Relaxed structures from a DFT study of Ruddlesden-Popper Sr4Ti3O10; (001) film at +2% biaxial strain

They can include metastable forms, forms that only their symmetry keeps from distorting, and reference structures, such as a clean host or a free molecule. Many lattices were held, and may come from another functional. Learned potentials proposed many of the starting structures, and made any amorphous part.

A crystal, started in the Ruddlesden–Popper n = 3 structure (Sr4Ti3O10), loosely relaxed in PBEsol while clamped as a (001) film:
{"group": "Fmm2", "cell": {"a": 5.606, "b": 27.64, "c": 5.606}, "sites": [["O", "8c", 0, 0.0696, 0.9884], ["O", "8c", 0, 0.2098, 0.9904], ["O", "8d", 0.2482, 0, 0.2441], ["O", "16e", 0.2476, 0.1391, 0.2463], ["Sr", "8c", 0, 0.0685, 0.5161], ["Sr", "8c", 0, 0.2017, 0.5098], ["Ti", "4a", 0, 0, 0.0188], ["Ti", "8c", 0, 0.1405, 0.0157]]}

A crystal, started in the Ruddlesden–Popper n = 3 structure (Sr4Ti3O10), relaxed in PBEsol while clamped as a (001) film:
{"group": "Aea2", "cell": {"a": 5.606, "b": 27.605, "c": 5.606}, "sites": [["O", "8b", 0.0218, 0.2097, 0.0105], ["O", "8b", 0.0245, 0.4304, 0.5124], ["O", "8b", 0.2469, 0.1361, 0.7546], ["O", "8b", 0.2476, 0.3579, 0.2542], ["O", "8b", 0.2478, 0.0034, 0.7565], ["Sr", "8b", 0.0019, 0.4315, 0.9851], ["Sr", "8b", 0.0072, 0.2018, 0.4907], ["Ti", "4a", 0, 0, 0.9817], ["Ti", "8b", 0.0008, 0.3595, 0.4847]]}

A crystal, started in the Ruddlesden–Popper n = 3 structure (Sr4Ti3O10), relaxed in r2SCAN+rVV10 while clamped as a (001) film:
{"group": "Aea2", "cell": {"a": 5.616, "b": 27.714, "c": 5.616}, "sites": [["O", "8b", 0.0085, 0.2095, 0.0079], ["O", "8b", 0.01, 0.4305, 0.5104], ["O", "8b", 0.2473, 0.1377, 0.7542], ["O", "8b", 0.2476, 0.3599, 0.2541], ["O", "8b", 0.2477, 0.0014, 0.7562], ["Sr", "8b", 0.0009, 0.4315, 0.9874], ["Sr", "8b", 0.0027, 0.2019, 0.4922], ["Ti", "4a", 0, 0, 0.9827], ["Ti", "8b", 0.0003, 0.3598, 0.4858]]}
